Relaxed structures from a DFT study of Ti on Si's site at the 30° Shockley partial in Si (Fd-3m)

They can include metastable forms and reference structures, such as a clean host or a free molecule. Learned potentials proposed many of the starting structures, and made any amorphous part.

The defect in the perfect supercell (Si575Ti, charge +1, net moment 1 μB), relaxed in r2SCAN:
576
Lattice="20.0042 -18.8602 0 20.0042 18.8602 0 0 0 15.3993" pbc="T T T"
Si 20.003 -16.5 0
Si 22.226 -15.715 0
Si 15.558 -13.358 0
Si 22.224 -13.357 0
Si 17.781 -12.571 0
Si 24.447 -12.571 0.002
Si 11.114 -10.215 0
Si 17.78 -10.214 0
Si 24.441 -10.214 0.001
Si 13.336 -9.428 0
Si 20.003 -9.426 0
Si 26.66 -9.413 0.019
Si 13.336 -7.071 0
Si 20.003 -7.069 0
Si 8.891 -6.285 0
Si 15.558 -6.285 0
Si 22.225 -6.282 0
Si 8.891 -3.928 0
Si 15.559 -3.927 0
Si 22.226 -3.925 0
Si 35.562 -3.928 0.001
Si 4.446 -3.141 0
Si 11.113 -3.143 0
Si 17.781 -3.141 0
Si 24.448 -3.139 0
Si 4.445 -0.783 0
Si 11.113 -0.785 0
Si 17.782 -0.783 0
Si 24.45 -0.782 0
Si 31.117 -0.787 0.002
Si 37.785 -0.783 -0.001
Si 0 0.002 0
Si 6.668 0.002 0
Si 13.336 -0.002 0
Si 20.005 0.002 0
Si 26.673 0.002 0
Si 6.666 2.36 0.001
Si 13.337 2.356 0.002
Si 20.006 2.359 0
Si 26.673 2.36 0
Si 33.34 2.356 -0.001
Si 8.891 3.143 0
Si 15.559 3.143 -0.001
Si 22.229 3.146 0
Si 28.896 3.144 -0.001
Si 35.562 3.144 0
Si 8.885 5.502 0.004
Si 15.566 5.503 0.002
Si 22.229 5.503 0
Si 28.896 5.502 -0.001
Si 17.787 6.289 -0.001
Si 24.452 6.289 0
Si 31.118 6.288 0
Si 11.106 8.631 0.013
Si 24.451 8.646 0
Si 26.674 9.432 0
Si 20.005 11.793 -0.001
Si 26.673 11.79 0
Si 22.228 12.578 0
Si 22.227 14.935 0
Si 17.781 15.718 0
Si 13.376 9.413 0.068
Si 18.892 -15.714 1.925
Si 18.892 -13.357 1.925
Si 25.557 -13.358 1.926
Si 14.447 -12.571 1.925
Si 21.114 -12.57 1.925
Si 14.447 -10.214 1.925
Si 21.113 -10.213 1.925
Si 27.783 -10.216 1.928
Si 10.003 -9.428 1.925
Si 16.67 -9.427 1.925
Si 23.335 -9.424 1.928
Si 30.002 -9.412 1.932
Si 10.002 -7.071 1.925
Si 16.67 -7.07 1.925
Si 23.338 -7.068 1.924
Si 30.008 -7.056 1.921
Si 12.225 -6.285 1.925
Si 18.892 -6.283 1.925
Si 25.561 -6.281 1.925
Si 32.236 -6.289 1.908
Si 5.557 -3.927 1.925
Si 12.225 -3.928 1.925
Si 18.893 -3.926 1.925
Si 25.56 -3.924 1.925
Si 32.232 -3.928 1.923
Si 7.78 -3.142 1.925
Si 14.447 -3.142 1.925
Si 21.115 -3.14 1.925
Si 27.784 -3.142 1.923
Si 34.452 -3.14 1.924
Si 1.111 -0.782 1.925
Si 7.779 -0.784 1.925
Si 14.448 -0.785 1.925
Si 21.116 -0.783 1.925
Si 27.785 -0.784 1.924
Si 34.452 -0.782 1.925
Si 3.334 0.002 1.925
Si 10.002 0 1.925
Si 16.67 0.002 1.924
Si 23.339 0.003 1.925
Si 30.006 0.004 1.926
Si 36.675 0.003 1.924
Si 3.332 2.36 1.925
Si 10 2.358 1.926
Si 16.672 2.36 1.925
Si 23.34 2.36 1.925
Si 30.006 2.361 1.925
Si 36.674 2.36 1.925
Si 5.555 3.145 1.926
Si 12.223 3.142 1.924
Si 18.895 3.145 1.925
Si 25.562 3.145 1.925
Si 32.23 3.144 1.924
Si 12.223 5.502 1.931
Si 18.897 5.502 1.926
Si 25.562 5.503 1.925
Si 32.23 5.502 1.924
Si 7.776 6.288 1.929
Si 14.448 6.274 1.926
Si 21.119 6.29 1.925
Si 27.785 6.288 1.924
Si 21.117 8.647 1.924
Si 27.784 8.646 1.925
Si 16.693 9.448 1.924
Si 23.34 9.434 1.924
Si 16.667 11.803 1.923
Si 23.339 11.791 1.924
Si 18.894 12.58 1.923
Si 25.562 12.576 1.925
Si 18.894 14.937 1.924
Si 21.117 15.721 1.925
Si 14.485 8.63 1.988
Si 20.003 -16.5 3.85
Si 22.226 -15.714 3.85
Si 15.558 -13.357 3.85
Si 22.225 -13.357 3.85
Si 17.781 -12.571 3.85
Si 11.114 -10.214 3.85
Si 17.781 -10.213 3.85
Si 24.449 -10.213 3.849
Si 13.336 -9.428 3.85
Si 13.336 -7.07 3.85
Si 20.004 -7.069 3.85
Si 26.672 -7.067 3.849
Si 8.891 -6.285 3.85
Si 15.558 -6.284 3.85
Si 22.226 -6.283 3.85
Si 28.894 -6.281 3.849
Si 8.89 -3.928 3.85
Si 15.559 -3.927 3.85
Si 22.227 -3.925 3.85
Si 28.895 -3.924 3.849
Si 35.564 -3.921 3.85
Si 4.446 -3.141 3.85
Si 11.113 -3.142 3.849
Si 17.781 -3.141 3.849
Si 24.449 -3.139 3.85
Si 31.118 -3.142 3.848
Si 4.445 -0.784 3.85
Si 11.113 -0.785 3.85
Si 17.782 -0.783 3.849
Si 24.45 -0.782 3.85
Si 31.119 -0.783 3.848
Si 37.786 -0.781 3.85
Si 0.001 0.003 3.85
Si 6.667 0.001 3.85
Si 13.335 0.001 3.849
Si 20.005 0.002 3.85
Si 26.673 0.002 3.849
Si 33.341 0.003 3.849
Si 20.006 2.36 3.85
Si 26.674 2.359 3.849
Si 33.34 2.36 3.85
Si 15.559 3.142 3.85
Si 22.228 3.146 3.85
Si 35.563 3.146 3.85
Si 22.229 5.503 3.85
Si 17.785 6.29 3.849
Si 24.451 6.289 3.85
Si 31.118 6.288 3.849
Si 24.45 8.647 3.849
Si 20.009 9.436 3.85
Si 26.673 9.433 3.849
Si 13.337 11.804 3.846
Si 20.005 11.793 3.849
Si 26.672 11.79 3.85
Si 22.228 12.577 3.849
Si 22.227 14.935 3.85
Si 17.783 15.722 3.85
Si 24.447 -12.57 3.85
Si 20.003 -9.426 3.85
Si 26.671 -9.423 3.851
Si 6.666 2.358 3.85
Si 13.336 2.359 3.85
Si 8.889 3.143 3.85
Si 28.895 3.146 3.851
Si 8.888 5.5 3.852
Si 15.565 5.5 3.856
Si 28.896 5.503 3.85
Si 11.109 6.288 3.852
Si 11.11 8.644 3.852
Si 17.788 8.647 3.854
Si 13.324 9.45 3.866
Si 15.56 12.582 3.85
Si 18.893 -15.714 5.774
Si 18.892 -13.356 5.774
Si 25.558 -13.358 5.774
Si 14.448 -12.571 5.774
Si 21.114 -12.57 5.774
Si 14.447 -10.214 5.774
Si 21.116 -10.213 5.774
Si 27.781 -10.214 5.774
Si 10.002 -9.428 5.775
Si 16.67 -9.427 5.774
Si 23.338 -9.426 5.774
Si 30.001 -9.422 5.775
Si 10.002 -7.071 5.774
Si 16.67 -7.07 5.774
Si 23.338 -7.068 5.774
Si 30.006 -7.065 5.774
Si 12.225 -6.285 5.774
Si 18.892 -6.283 5.774
Si 25.561 -6.282 5.775
Si 32.227 -6.278 5.775
Si 5.557 -3.927 5.774
Si 12.224 -3.927 5.774
Si 18.893 -3.926 5.774
Si 25.561 -3.925 5.774
Si 32.229 -3.922 5.775
Si 7.78 -3.142 5.774
Si 14.447 -3.141 5.774
Si 21.115 -3.14 5.774
Si 27.784 -3.14 5.775
Si 34.452 -3.138 5.774
Si 1.111 -0.782 5.774
Si 7.779 -0.785 5.774
Si 14.447 -0.783 5.774
Si 21.116 -0.783 5.774
Si 27.785 -0.783 5.774
Si 34.452 -0.781 5.774
Si 3.334 0.002 5.774
Si 10.001 0 5.774
Si 16.67 0.001 5.774
Si 23.338 0.003 5.774
Si 30.008 0.001 5.775
Si 36.675 0.004 5.774
Si 3.332 2.36 5.774
Si 10.001 2.358 5.774
Si 16.673 2.359 5.774
Si 23.339 2.36 5.774
Si 30.007 2.359 5.775
Si 36.674 2.361 5.774
Si 5.555 3.145 5.775
Si 12.223 3.143 5.775
Si 18.894 3.145 5.775
Si 25.562 3.145 5.774
Si 32.229 3.146 5.775
Si 12.224 5.501 5.775
Si 18.896 5.503 5.774
Si 25.562 5.503 5.774
Si 32.229 5.503 5.774
Si 7.776 6.29 5.774
Si 14.445 6.289 5.775
Si 21.118 6.29 5.774
Si 27.784 6.29 5.775
Si 14.454 8.646 5.775
Si 21.118 8.647 5.774
Si 27.784 8.647 5.775
Si 16.673 9.44 5.775
Si 23.341 9.434 5.774
Si 16.672 11.796 5.775
Si 23.338 11.791 5.774
Si 18.895 12.58 5.775
Si 25.561 12.576 5.775
Si 18.894 14.937 5.774
Si 21.117 15.721 5.774
Si 20.003 -16.5 7.699
Si 22.226 -15.714 7.699
Si 15.559 -13.357 7.7
Si 22.225 -13.357 7.699
Si 17.781 -12.571 7.699
Si 24.447 -12.57 7.699
Si 11.114 -10.214 7.7
Si 17.781 -10.213 7.699
Si 24.449 -10.213 7.7
Si 13.336 -9.428 7.699
Si 20.003 -9.426 7.699
Si 26.671 -9.423 7.698
Si 13.336 -7.07 7.699
Si 20.004 -7.069 7.699
Si 26.672 -7.067 7.7
Si 8.891 -6.285 7.7
Si 15.558 -6.284 7.699
Si 22.227 -6.283 7.699
Si 28.894 -6.281 7.7
Si 8.89 -3.928 7.699
Si 15.559 -3.927 7.699
Si 22.227 -3.925 7.699
Si 28.895 -3.924 7.7
Si 35.564 -3.921 7.699
Si 4.446 -3.141 7.699
Si 11.113 -3.142 7.7
Si 17.781 -3.141 7.699
Si 24.449 -3.14 7.699
Si 31.118 -3.142 7.701
Si 4.445 -0.784 7.699
Si 11.113 -0.785 7.699
Si 17.782 -0.783 7.7
Si 24.45 -0.782 7.699
Si 31.119 -0.783 7.701
Si 37.786 -0.781 7.699
Si 0.001 0.003 7.699
Si 6.668 0.001 7.699
Si 13.335 0.001 7.7
Si 20.005 0.002 7.699
Si 26.673 0.002 7.7
Si 33.341 0.003 7.7
Si 6.666 2.358 7.699
Si 13.336 2.359 7.699
Si 20.006 2.36 7.699
Si 26.673 2.359 7.7
Si 33.341 2.36 7.7
Si 8.889 3.143 7.699
Si 15.559 3.142 7.699
Si 22.228 3.146 7.7
Si 28.895 3.146 7.699
Si 35.563 3.146 7.7
Si 8.888 5.5 7.697
Si 15.565 5.5 7.693
Si 22.229 5.503 7.699
Si 28.896 5.503 7.699
Si 11.109 6.288 7.697
Si 17.785 6.29 7.7
Si 24.451 6.289 7.699
Si 31.118 6.288 7.7
Si 11.11 8.644 7.697
Si 17.788 8.647 7.695
Si 24.45 8.647 7.7
Si 13.324 9.449 7.684
Si 20.009 9.436 7.7
Si 26.673 9.433 7.7
Si 13.337 11.804 7.703
Si 20.005 11.793 7.7
Si 26.672 11.79 7.7
Si 15.56 12.582 7.699
Si 22.228 12.577 7.7
Si 22.227 14.934 7.699
Si 17.783 15.722 7.699
Si 18.892 -15.714 9.624
Si 18.892 -13.357 9.624
Si 25.557 -13.358 9.623
Si 14.447 -12.571 9.624
Si 21.114 -12.57 9.624
Si 14.447 -10.214 9.624
Si 21.113 -10.213 9.624
Si 27.783 -10.216 9.621
Si 10.003 -9.428 9.624
Si 16.67 -9.427 9.624
Si 23.335 -9.424 9.621
Si 30.002 -9.413 9.617
Si 10.002 -7.071 9.624
Si 16.67 -7.07 9.624
Si 23.338 -7.068 9.625
Si 30.009 -7.056 9.628
Si 12.225 -6.285 9.624
Si 18.892 -6.283 9.624
Si 25.561 -6.281 9.624
Si 32.236 -6.289 9.641
Si 5.557 -3.927 9.624
Si 12.225 -3.928 9.624
Si 18.893 -3.926 9.624
Si 25.56 -3.924 9.624
Si 32.232 -3.928 9.626
Si 7.78 -3.142 9.624
Si 14.447 -3.142 9.624
Si 21.115 -3.14 9.624
Si 27.784 -3.142 9.626
Si 34.452 -3.14 9.625
Si 1.111 -0.783 9.624
Si 7.779 -0.784 9.624
Si 14.448 -0.785 9.624
Si 21.116 -0.783 9.624
Si 27.785 -0.784 9.625
Si 34.452 -0.782 9.624
Si 3.334 0.002 9.624
Si 10.002 0 9.624
Si 16.67 0.002 9.625
Si 23.339 0.003 9.624
Si 30.006 0.004 9.624
Si 36.675 0.003 9.624
Si 3.332 2.36 9.624
Si 10 2.358 9.623
Si 16.672 2.36 9.624
Si 23.34 2.36 9.624
Si 30.006 2.361 9.624
Si 36.674 2.36 9.624
Si 5.555 3.145 9.623
Si 12.223 3.142 9.625
Si 18.895 3.145 9.624
Si 25.562 3.146 9.624
Si 32.23 3.144 9.625
Si 12.223 5.502 9.618
Si 18.897 5.502 9.624
Si 25.562 5.503 9.624
Si 32.23 5.502 9.625
Si 7.776 6.288 9.62
Si 14.448 6.274 9.623
Si 21.119 6.29 9.624
Si 27.785 6.288 9.624
Si 14.486 8.63 9.562
Si 21.117 8.647 9.625
Si 27.784 8.646 9.624
Si 16.693 9.448 9.625
Si 23.34 9.434 9.625
Si 16.667 11.803 9.627
Si 23.339 11.791 9.625
Si 18.894 12.58 9.626
Si 25.562 12.576 9.625
Si 18.894 14.937 9.624
Si 21.117 15.721 9.624
Si 20.003 -16.501 11.549
Si 22.226 -15.715 11.549
Si 15.558 -13.358 11.549
Si 22.224 -13.357 11.549
Si 17.781 -12.571 11.549
Si 24.447 -12.571 11.547
Si 11.114 -10.215 11.549
Si 17.78 -10.214 11.549
Si 24.441 -10.214 11.548
Si 13.336 -9.428 11.549
Si 20.003 -9.426 11.549
Si 26.66 -9.413 11.53
Si 13.336 -7.071 11.549
Si 20.003 -7.069 11.549
Si 8.891 -6.285 11.549
Si 15.558 -6.285 11.549
Si 22.225 -6.282 11.549
Si 8.891 -3.928 11.549
Si 15.559 -3.927 11.549
Si 22.226 -3.925 11.549
Si 35.562 -3.928 11.548
Si 4.446 -3.141 11.549
Si 11.113 -3.143 11.549
Si 17.781 -3.141 11.549
Si 24.448 -3.139 11.549
Si 4.445 -0.783 11.549
Si 11.113 -0.785 11.549
Si 17.782 -0.783 11.549
Si 24.45 -0.782 11.549
Si 31.117 -0.787 11.547
Si 37.785 -0.783 11.549
Si 0 0.002 11.549
Si 6.668 0.001 11.549
Si 13.336 -0.002 11.549
Si 20.005 0.002 11.549
Si 26.673 0.002 11.549
Si 6.666 2.36 11.548
Si 13.337 2.356 11.547
Si 20.006 2.359 11.549
Si 26.673 2.36 11.549
Si 33.34 2.356 11.55
Si 8.891 3.142 11.549
Si 22.229 3.146 11.549
Si 28.896 3.144 11.55
Si 35.562 3.145 11.549
Si 8.885 5.502 11.545
Si 15.566 5.502 11.547
Si 22.229 5.503 11.549
Si 28.896 5.502 11.55
Si 17.787 6.289 11.55
Si 24.452 6.289 11.549
Si 31.118 6.288 11.549
Si 11.106 8.63 11.536
Si 24.451 8.647 11.549
Si 13.376 9.413 11.481
Si 26.674 9.432 11.549
Si 20.005 11.793 11.55
Si 26.673 11.79 11.549
Si 22.228 12.578 11.55
Si 22.227 14.935 11.549
Si 17.781 15.718 11.549
Si 26.675 -7.058 11.552
Si 28.905 -6.289 11.563
Si 28.895 -3.928 11.552
Si 31.119 -3.152 11.552
Si 33.34 -0.003 11.551
Si 15.559 3.143 11.55
Si 11.115 6.272 11.555
Si 17.786 8.644 11.551
Si 20.008 9.436 11.551
Si 13.291 11.879 11.63
Si 15.542 12.571 11.552
Si 18.893 -15.713 13.474
Si 18.892 -13.356 13.474
Si 25.55 -13.361 13.474
Si 14.447 -12.572 13.474
Si 21.115 -12.57 13.474
Si 14.447 -10.214 13.474
Si 21.113 -10.213 13.474
Si 27.709 -10.23 13.474
Si 10.003 -9.428 13.474
Si 16.669 -9.428 13.474
Si 23.335 -9.423 13.474
Si 29.926 -9.447 13.474
Si 10.002 -7.071 13.474
Si 16.669 -7.07 13.474
Si 23.336 -7.067 13.474
Si 30.098 -6.981 13.474
Si 12.225 -6.285 13.474
Si 18.892 -6.284 13.474
Si 25.558 -6.279 13.474
Si 5.557 -3.927 13.474
Si 12.225 -3.928 13.474
Si 18.892 -3.926 13.474
Si 25.56 -3.923 13.474
Si 32.23 -3.888 13.475
Si 34.45 -3.151 13.474
Si 7.779 -3.142 13.474
Si 14.447 -3.142 13.474
Si 21.115 -3.14 13.474
Si 27.783 -3.141 13.474
Si 1.11 -0.783 13.474
Si 7.778 -0.785 13.474
Si 14.448 -0.785 13.474
Si 21.116 -0.783 13.474
Si 27.784 -0.783 13.474
Si 34.454 -0.787 13.474
Si 3.334 0.002 13.474
Si 10.001 -0.002 13.474
Si 16.67 0.001 13.474
Si 23.338 0.003 13.474
Si 30.008 -0.004 13.474
Si 36.676 0.004 13.474
Si 3.331 2.359 13.474
Si 9.999 2.355 13.474
Si 16.673 2.359 13.474
Si 23.34 2.36 13.474
Si 30.008 2.356 13.474
Si 36.675 2.362 13.474
Si 5.555 3.142 13.474
Si 12.224 3.13 13.474
Si 18.895 3.144 13.474
Si 25.562 3.145 13.474
Si 32.229 3.143 13.474
Si 12.225 5.486 13.474
Si 18.898 5.501 13.474
Si 25.562 5.503 13.474
Si 32.229 5.501 13.474
Si 7.776 6.274 13.474
Si 14.442 6.273 13.474
Si 21.119 6.29 13.474
Si 27.785 6.289 13.474
Si 14.463 8.631 13.474
Si 21.119 8.647 13.474
Si 27.784 8.646 13.474
Si 16.679 9.448 13.474
Si 23.341 9.434 13.474
Ti 12.224 10.567 13.474
Si 16.667 11.804 13.474
Si 23.339 11.791 13.474
Si 18.894 12.579 13.474
Si 25.562 12.576 13.474
Si 18.893 14.936 13.474
Si 21.116 15.72 13.474
Si 13.291 11.879 15.318
Si 26.675 -7.058 15.397
Si 28.905 -6.289 15.385
Si 28.895 -3.928 15.397
Si 31.119 -3.152 15.397
Si 33.34 -0.003 15.398
Si 11.115 6.272 15.394
Si 17.786 8.644 15.397
Si 20.008 9.436 15.397
Si 15.542 12.571 15.396
